Relaxed structures: P42/nmc ZrO2(001) on Pnma Sr3SiO(010)

4 cells of ZrO2(001) on 1 of Sr3SiO(010), with [010] along [100]; the film is strained by −1.0% and −1.2% in the plane and +0.6% along its normal. The learned potential PET-MAD placed the film on the substrate, for up to three pairs of terminations. DFT then relaxed up to 6 Å on each side of the interface, with the rest of the substrate held and the rest of the film rigid, and the same atoms of each slab alone.

The interface (66 O, 10 Si, 30 Sr and 28 Zr atoms), relaxed in r2SCAN+rVV10:
134
Lattice="7.1072 0 0 0 7.1204 0 0 0 57.6" pbc="T T F"
O 3.628 3.911 6.657
Sr 5.492 5.003 6.857
Sr 2.027 5.37 6.909
Sr 3.47 2.804 8.698
Sr 7.014 0.597 8.969
Si 0.224 3.663 9.033
Si 3.832 6.901 9.001
Sr 5.518 5.107 11.126
Sr 1.991 5.497 11.113
O 0.019 0.048 11.441
O 3.568 3.507 11.508
Sr 5.12 1.578 11.785
Sr 1.601 1.992 11.789
Si 3.437 0.025 13.984
Si 6.99 3.535 13.984
Sr 3.598 3.958 13.984
Sr 0.044 6.723 13.984
Sr 5.154 1.602 16.209
Sr 1.6 1.958 16.209
O 0 0 16.498
O 3.554 3.56 16.498
Sr 5.507 5.162 16.789
Sr 1.954 5.519 16.789
Sr 7.063 0.398 19.013
Sr 3.509 3.163 19.013
Si 0.117 3.585 19.013
Si 3.671 7.096 19.013
Sr 5.507 5.162 21.237
Sr 1.954 5.519 21.237
O 0 0 21.527
O 3.554 3.56 21.527
Sr 5.154 1.602 21.817
Sr 1.6 1.958 21.817
Si 3.437 0.025 24.041
Si 6.99 3.535 24.041
Sr 3.598 3.958 24.041
Sr 0.044 6.723 24.041
Sr 5.139 1.587 26.207
Sr 1.639 1.953 26.199
O 3.568 3.499 26.546
O 0.016 0.065 26.602
Sr 5.493 5.133 26.895
Sr 1.957 5.462 26.911
Sr 7.053 0.672 29.023
Si 3.794 6.911 28.971
Si 0.216 3.763 29.076
Sr 3.501 2.799 29.292
Sr 5.43 5.201 31.139
Sr 2.061 5.45 31.162
O 3.671 3.601 31.57
O 0.142 5.441 32.998
O 3.416 1.402 33.149
O 0.104 1.69 33.13
O 3.704 5.559 33.122
Zr 3.64 3.353 33.54
Zr 0.127 0.021 34.143
Zr 0.122 3.505 34.089
Zr 3.666 7.046 34.369
O 5.319 3.518 34.691
O 2.011 3.635 34.769
O 1.785 7.045 35.244
O 5.556 7.098 35.208
O 0.137 1.941 35.78
O 0.086 5.076 35.752
O 3.669 1.648 35.867
O 3.683 5.428 35.902
Zr 1.902 1.63 36.833
Zr 5.458 1.653 36.796
Zr 1.879 5.216 36.754
Zr 5.448 5.247 36.81
O 5.437 3.442 37.765
O 1.918 3.451 37.772
O 5.479 7.019 37.85
O 1.88 6.979 37.853
O 0.136 1.663 38.394
O 3.664 1.655 38.415
O 0.11 5.212 38.39
O 3.704 5.217 38.432
Zr 0.126 3.437 39.43
Zr 3.679 3.437 39.43
Zr 0.126 6.997 39.43
Zr 3.679 6.997 39.43
O 1.903 3.437 40.483
O 5.456 3.437 40.483
O 1.903 6.997 40.483
O 5.456 6.997 40.483
O 0.127 1.657 40.996
O 3.68 1.657 40.996
O 0.127 5.217 40.996
O 3.68 5.217 40.996
Zr 1.903 1.656 42.049
Zr 5.456 1.656 42.049
Zr 1.903 5.216 42.049
Zr 5.456 5.216 42.049
O 1.901 3.436 43.1
O 5.455 3.436 43.1
O 1.901 6.997 43.1
O 5.455 6.997 43.1
O 0.123 1.656 43.612
O 3.676 1.656 43.612
O 0.123 5.216 43.612
O 3.676 5.216 43.612
Zr 0.126 3.437 44.662
Zr 3.679 3.437 44.662
Zr 0.126 6.997 44.662
Zr 3.679 6.997 44.662
O 1.902 3.438 45.686
O 5.456 3.438 45.686
O 1.902 6.998 45.686
O 5.456 6.998 45.686
O 0.126 1.658 46.276
O 3.68 1.658 46.276
O 0.126 5.218 46.276
O 3.68 5.218 46.276
Zr 1.901 1.651 47.296
Zr 5.455 1.651 47.296
Zr 1.901 5.211 47.296
Zr 5.455 5.211 47.296
O 1.915 3.432 48.282
O 5.469 3.432 48.282
O 1.915 6.992 48.282
O 5.469 6.992 48.282
O 0.141 1.653 48.994
O 3.695 1.653 48.994
O 0.141 5.213 48.994
O 3.695 5.213 48.994
Zr 0.143 3.433 49.949
Zr 3.696 3.433 49.949
Zr 0.143 6.993 49.949
Zr 3.696 6.993 49.949
O 1.919 3.436 50.914
O 5.473 3.436 50.914
O 1.919 6.996 50.914
O 5.473 6.996 50.914

The strained slab of P42/nmc ZrO2(001) alone (56 O and 28 Zr atoms), relaxed in r2SCAN+rVV10:
84
Lattice="7.1072 0 0 0 7.1204 0 0 0 32" pbc="T T F"
O 0.127 1.571 7.137
O 3.68 2.079 7.127
O 0.125 5.132 7.137
O 3.68 5.639 7.128
Zr 3.68 0.324 8.071
Zr 0.127 3.322 8.085
Zr 3.681 3.884 8.072
Zr 0.127 6.882 8.085
O 1.904 0.059 9.024
O 5.457 0.061 9.023
O 1.904 3.622 9.023
O 5.457 3.619 9.024
O 3.68 1.745 9.794
O 0.128 1.876 9.801
O 3.681 5.304 9.795
O 0.126 5.438 9.802
Zr 1.902 1.65 10.773
Zr 5.459 1.651 10.771
Zr 1.902 5.211 10.772
Zr 5.459 5.211 10.774
O 1.905 3.443 11.785
O 5.456 3.442 11.786
O 1.905 7.002 11.786
O 5.456 7.003 11.785
O 0.128 1.648 12.373
O 3.68 1.654 12.374
O 0.126 5.208 12.373
O 3.681 5.214 12.374
Zr 0.129 3.43 13.398
Zr 3.683 3.43 13.398
Zr 0.129 6.99 13.398
Zr 3.683 6.99 13.398
O 1.906 3.43 14.452
O 5.46 3.43 14.452
O 1.906 6.99 14.452
O 5.46 6.99 14.452
O 0.131 1.65 14.965
O 3.684 1.65 14.965
O 0.131 5.21 14.965
O 3.684 5.21 14.965
Zr 1.906 1.648 16.018
Zr 5.46 1.648 16.018
Zr 1.906 5.209 16.018
Zr 5.46 5.209 16.018
O 1.905 3.429 17.068
O 5.458 3.429 17.068
O 1.905 6.989 17.068
O 5.458 6.989 17.068
O 0.127 1.649 17.581
O 3.68 1.649 17.581
O 0.127 5.209 17.581
O 3.68 5.209 17.581
Zr 0.129 3.43 18.631
Zr 3.683 3.43 18.631
Zr 0.129 6.99 18.631
Zr 3.683 6.99 18.631
O 1.906 3.431 19.655
O 5.46 3.431 19.655
O 1.906 6.991 19.655
O 5.46 6.991 19.655
O 0.13 1.651 20.244
O 3.684 1.651 20.244
O 0.13 5.211 20.244
O 3.684 5.211 20.244
Zr 1.905 1.644 21.265
Zr 5.459 1.644 21.265
Zr 1.905 5.204 21.265
Zr 5.459 5.204 21.265
O 1.919 3.425 22.25
O 5.473 3.425 22.25
O 1.919 6.985 22.25
O 5.473 6.985 22.25
O 0.145 1.645 22.963
O 3.699 1.645 22.963
O 0.145 5.206 22.963
O 3.699 5.206 22.963
Zr 0.146 3.426 23.918
Zr 3.7 3.426 23.918
Zr 0.146 6.986 23.918
Zr 3.7 6.986 23.918
O 1.923 3.429 24.883
O 5.477 3.429 24.883
O 1.923 6.989 24.883
O 5.477 6.989 24.883
